Relaxed crystal structures

LaNi3CuAl (P2/m), relaxed in r2SCAN:
{"group": "P2/m", "cell": {"a": 4.969, "b": 4.047, "c": 5.088, "beta": 118.12}, "sites": [["La", "1a", 0, 0, 0], ["Ni", "1f", 0, 0.5, 0.5], ["Ni", "2m", 0.327, 0, 0.6577], ["Cu", "1e", 0.5, 0.5, 0], ["Al", "1h", 0.5, 0.5, 0.5]]}

Ni4Cu3Al9 (Pm-3m), relaxed in r2SCAN:
{"group": "Pm-3m", "cell": {"a": 5.856}, "sites": [["Ni", "1a", 0, 0, 0], ["Ni", "3c", 0, 0.5, 0.5], ["Cu", "3d", 0.5, 0, 0], ["Al", "1b", 0.5, 0.5, 0.5], ["Al", "8g", 0.244, 0.244, 0.244]]}

NiAl3 (Fm-3m), relaxed in r2SCAN:
{"group": "Fm-3m", "cell": {"a": 6.044}, "sites": [["Ni", "4a", 0, 0, 0], ["Al", "4b", 0.5, 0.5, 0.5], ["Al", "8c", 0.25, 0.25, 0.25]]}

LaNi2Al2 (P-3m1), relaxed in r2SCAN:
{"group": "P-3m1", "cell": {"a": 4.033, "c": 6.758}, "sites": [["La", "1a", 0, 0, 0], ["Ni", "2d", "1/3", "2/3", 0.2707], ["Al", "2d", "1/3", "2/3", 0.6233]]}

LaNi (Fm-3m), relaxed in r2SCAN:
{"group": "Fm-3m", "cell": {"a": 5.784}, "sites": [["La", "4a", 0, 0, 0], ["Ni", "4b", 0.5, 0.5, 0.5]]}
